Relaxed structures: I-42d CuGaTe2(110) on P63/mmc WSe2(0001)

2 cells of CuGaTe2(110) on 11 of WSe2(0001), with [1-10] along [5-4-10]; the film is strained by +4.2% and −2.1% in the plane and −0.2% along its normal. The learned potential PET-MAD placed the film on the substrate, for up to three pairs of terminations. DFT then relaxed up to 6 Å on each side of the interface, with the rest of the substrate held and the rest of the film rigid, and the same atoms of each slab alone.

The interface (22 Cu, 22 Ga, 88 Se, 44 Te and 44 W atoms), relaxed in r2SCAN+rVV10:
220
Lattice="-1.6497 8.5719 0 -11.5476 -2.8573 0 0 0 61.44" pbc="T T F"
Se -9.892 -1.912 6.609
Se -11.541 0.946 6.609
Se -8.242 0.946 6.609
Se -4.943 0.946 6.609
Se -1.643 0.946 6.609
Se -9.892 3.803 6.609
Se -6.592 3.803 6.609
Se -3.293 3.803 6.609
Se -8.242 6.66 6.609
Se -4.943 6.66 6.609
Se -1.643 6.66 6.609
W -11.544 -0.959 8.272
W -8.245 -0.959 8.272
W -4.945 -0.959 8.272
W -9.894 1.898 8.272
W -6.595 1.898 8.272
W -3.296 1.898 8.272
W -11.544 4.755 8.272
W -8.245 4.755 8.272
W -4.945 4.755 8.272
W -1.646 4.755 8.272
W -3.296 7.613 8.272
Se -9.894 -1.912 9.933
Se -11.544 0.945 9.933
Se -8.245 0.945 9.933
Se -4.945 0.945 9.933
Se -1.646 0.945 9.933
Se -9.894 3.803 9.933
Se -6.595 3.802 9.933
Se -3.296 3.802 9.933
Se -8.245 6.66 9.933
Se -4.945 6.66 9.933
Se -1.646 6.66 9.933
Se -11.548 -0.952 13.249
Se -8.248 -0.952 13.249
Se -4.949 -0.952 13.249
Se -9.898 1.905 13.249
Se -6.599 1.905 13.249
Se -3.299 1.905 13.249
Se -11.548 4.762 13.249
Se -8.248 4.762 13.249
Se -4.949 4.762 13.249
Se -1.65 4.762 13.249
Se -3.299 7.619 13.249
W -9.898 -1.905 14.915
W -11.548 0.952 14.915
W -8.248 0.952 14.915
W -4.949 0.952 14.915
W -1.65 0.952 14.915
W -9.898 3.81 14.915
W -6.599 3.81 14.915
W -3.299 3.81 14.915
W -8.248 6.667 14.915
W -4.949 6.667 14.915
W -1.65 6.667 14.915
Se -11.548 -0.952 16.581
Se -8.248 -0.952 16.581
Se -4.949 -0.952 16.581
Se -9.898 1.905 16.581
Se -6.599 1.905 16.581
Se -3.299 1.905 16.581
Se -11.548 4.762 16.581
Se -8.248 4.762 16.581
Se -4.949 4.762 16.581
Se -1.65 4.762 16.581
Se -3.299 7.619 16.581
Se -9.898 -1.905 19.791
Se -11.548 0.952 19.791
Se -8.248 0.952 19.791
Se -4.949 0.952 19.791
Se -1.65 0.952 19.791
Se -9.898 3.81 19.791
Se -6.599 3.81 19.791
Se -3.299 3.81 19.791
Se -8.248 6.667 19.791
Se -4.949 6.667 19.791
Se -1.65 6.667 19.791
W -11.548 -0.952 21.457
W -8.248 -0.952 21.457
W -4.949 -0.952 21.457
W -9.898 1.905 21.457
W -6.599 1.905 21.457
W -3.299 1.905 21.457
W -11.548 4.762 21.457
W -8.248 4.762 21.457
W -4.949 4.762 21.457
W -1.65 4.762 21.457
W -3.299 7.619 21.457
Se -9.898 -1.905 23.123
Se -11.548 0.952 23.123
Se -8.248 0.952 23.123
Se -4.949 0.952 23.123
Se -1.65 0.952 23.123
Se -9.898 3.81 23.123
Se -6.599 3.81 23.123
Se -3.299 3.81 23.123
Se -8.248 6.667 23.123
Se -4.949 6.667 23.123
Se -1.65 6.667 23.123
Se -11.533 -0.926 26.415
Se -8.236 -0.93 26.417
Se -4.944 -0.936 26.41
Se -9.89 1.922 26.416
Se -6.592 1.924 26.407
Se -3.287 1.934 26.407
Se -11.538 4.788 26.412
Se -8.242 4.785 26.411
Se -4.933 4.786 26.407
Se -1.638 4.786 26.416
Se -3.292 7.646 26.407
W -9.884 -1.882 28.082
W -11.538 0.975 28.087
W -8.24 0.973 28.083
W -4.936 0.973 28.067
W -1.641 0.981 28.074
W -9.893 3.827 28.076
W -6.583 3.834 28.067
W -3.29 3.835 28.083
W -8.24 6.688 28.086
W -4.943 6.687 28.074
W -1.641 6.696 28.076
Se -11.535 -0.935 29.746
Se -4.936 -0.925 29.746
Se -6.577 1.931 29.724
Se -3.293 1.925 29.743
Se -8.237 4.768 29.729
Se -1.643 4.798 29.744
Se -3.298 7.649 29.728
Se -8.237 -0.929 29.757
Se -9.888 1.928 29.756
Se -11.537 4.785 29.75
Se -4.941 4.786 29.751
Te -1.476 3.034 33.104
Te -8.09 5.952 33.102
Te -7.271 1.69 33.271
Te -2.266 7.363 33.266
Cu -11.525 -1.664 33.893
Ga -5.701 -0.324 33.888
Ga -12.273 2.475 33.883
Cu -6.609 4.093 33.889
Cu -2.685 2.735 35.349
Cu -9.277 5.581 35.347
Te -9.563 -1.264 35.425
Te -4.626 4.456 35.408
Te -3.799 0.353 35.516
Ga -8.623 1.251 35.484
Te -10.402 3.199 35.526
Ga -3.672 6.966 35.458
Te -1.354 3.136 37.517
Te -7.949 5.987 37.516
Ga -11.055 -1.612 37.572
Cu -5.281 -0.188 37.559
Te -7.115 1.611 37.632
Cu -11.891 2.678 37.568
Ga -6.1 4.101 37.571
Te -2.18 7.329 37.623
Te -3.807 0.192 39.643
Te -10.405 3.049 39.643
Te -9.618 -1.157 39.74
Cu -8.586 1.233 39.687
Ga -2.805 2.691 39.698
Te -4.669 4.558 39.74
Ga -9.404 5.548 39.698
Cu -3.637 6.948 39.687
Cu -11.06 -1.625 41.812
Ga -5.28 -0.167 41.802
Te -7.146 1.701 41.759
Ga -11.879 2.691 41.802
Cu -6.111 4.09 41.812
Te -2.197 7.416 41.759
Te -1.33 3.05 41.858
Te -7.929 5.907 41.858
Te -9.58 -1.237 43.879
Ga -8.579 1.262 43.934
Cu -2.812 2.662 43.923
Te -4.631 4.478 43.879
Cu -9.411 5.519 43.923
Ga -3.63 6.977 43.934
Te -3.844 0.272 43.977
Te -10.443 3.129 43.977
Ga -11.054 -1.595 46.038
Cu -5.286 -0.196 46.048
Cu -11.885 2.661 46.048
Te -1.372 3.13 45.995
Ga -6.105 4.119 46.038
Te -7.971 5.987 45.995
Te -7.104 1.621 46.094
Te -2.155 7.335 46.094
Te -3.807 0.192 48.115
Te -10.405 3.049 48.115
Te -9.618 -1.157 48.213
Cu -8.586 1.233 48.159
Ga -2.805 2.691 48.171
Te -4.669 4.558 48.213
Ga -9.404 5.548 48.171
Cu -3.637 6.948 48.159
Te -7.154 1.687 50.227
Te -2.205 7.402 50.227
Cu -11.068 -1.639 50.292
Ga -5.266 -0.153 50.278
Ga -11.865 2.704 50.278
Te -1.326 3.064 50.343
Cu -6.119 4.076 50.292
Te -7.925 5.921 50.343
Te -9.521 -1.301 52.333
Te -4.572 4.414 52.333
Te -3.818 0.28 52.435
Ga -8.617 1.216 52.398
Te -10.417 3.137 52.435
Ga -3.668 6.931 52.398
Cu -2.616 2.64 52.554
Cu -9.215 5.497 52.554
Ga -11.591 -1.587 53.898
Cu -5.736 -0.368 53.945
Cu -12.334 2.49 53.945
Ga -6.642 4.128 53.898
Te -7.238 1.642 54.581
Te -2.289 7.356 54.581
Te -1.514 3.104 54.835
Te -8.113 5.961 54.835

The strained slab of I-42d CuGaTe2(110) alone (22 Cu, 22 Ga and 44 Te atoms), relaxed in r2SCAN+rVV10:
88
Lattice="-1.6497 8.5719 0 -11.5476 -2.8573 0 0 0 35.84" pbc="T T F"
Te -1.473 3.073 7.047
Te -8.072 5.93 7.047
Te -7.236 1.7 7.266
Te -2.287 7.414 7.266
Cu -11.565 -1.611 7.941
Ga -5.708 -0.349 7.88
Ga -12.306 2.508 7.88
Cu -6.616 4.104 7.941
Cu -2.656 2.726 9.306
Cu -9.255 5.583 9.306
Te -9.555 -1.258 9.417
Te -4.606 4.457 9.417
Te -3.814 0.353 9.514
Ga -8.631 1.263 9.457
Te -10.413 3.21 9.514
Ga -3.682 6.978 9.457
Te -1.353 3.131 11.502
Te -7.952 5.989 11.502
Ga -11.049 -1.609 11.565
Cu -5.294 -0.181 11.561
Te -7.126 1.62 11.615
Cu -11.893 2.676 11.561
Ga -6.1 4.105 11.565
Te -2.177 7.335 11.615
Te -3.808 0.199 13.635
Te -10.406 3.056 13.635
Te -9.619 -1.15 13.732
Cu -8.587 1.24 13.678
Ga -2.806 2.697 13.69
Te -4.67 4.564 13.732
Ga -9.405 5.554 13.69
Cu -3.638 6.955 13.678
Cu -11.061 -1.618 15.804
Ga -5.281 -0.16 15.794
Te -7.147 1.708 15.751
Ga -11.88 2.697 15.794
Te -1.331 3.056 15.85
Cu -6.112 4.096 15.804
Te -7.93 5.913 15.85
Te -2.198 7.422 15.751
Te -9.581 -1.23 17.871
Ga -8.58 1.268 17.926
Cu -2.813 2.669 17.915
Te -4.632 4.484 17.871
Cu -9.412 5.526 17.915
Ga -3.631 6.983 17.926
Te -3.845 0.278 17.969
Te -10.444 3.136 17.969
Ga -11.055 -1.589 20.03
Cu -5.287 -0.19 20.04
Cu -11.886 2.668 20.04
Te -1.373 3.136 19.987
Ga -6.106 4.126 20.03
Te -7.972 5.994 19.987
Te -7.105 1.627 20.086
Te -2.156 7.342 20.086
Te -3.808 0.199 22.107
Te -10.406 3.056 22.107
Te -9.619 -1.15 22.205
Cu -8.587 1.24 22.151
Ga -2.806 2.697 22.163
Te -4.67 4.564 22.205
Ga -9.405 5.554 22.163
Cu -3.638 6.955 22.151
Te -7.155 1.694 24.219
Te -2.206 7.408 24.219
Cu -11.069 -1.632 24.284
Ga -5.267 -0.147 24.27
Ga -11.866 2.711 24.27
Te -1.327 3.071 24.335
Cu -6.12 4.082 24.284
Te -7.926 5.928 24.335
Te -9.522 -1.294 26.325
Te -4.573 4.421 26.325
Te -3.819 0.286 26.427
Ga -8.618 1.223 26.39
Te -10.418 3.144 26.427
Ga -3.669 6.938 26.39
Cu -2.617 2.646 26.546
Cu -9.216 5.504 26.546
Ga -11.592 -1.58 27.89
Cu -5.736 -0.361 27.937
Cu -12.335 2.496 27.937
Ga -6.643 4.134 27.89
Te -7.239 1.648 28.573
Te -2.29 7.363 28.573
Te -1.515 3.11 28.827
Te -8.114 5.968 28.827
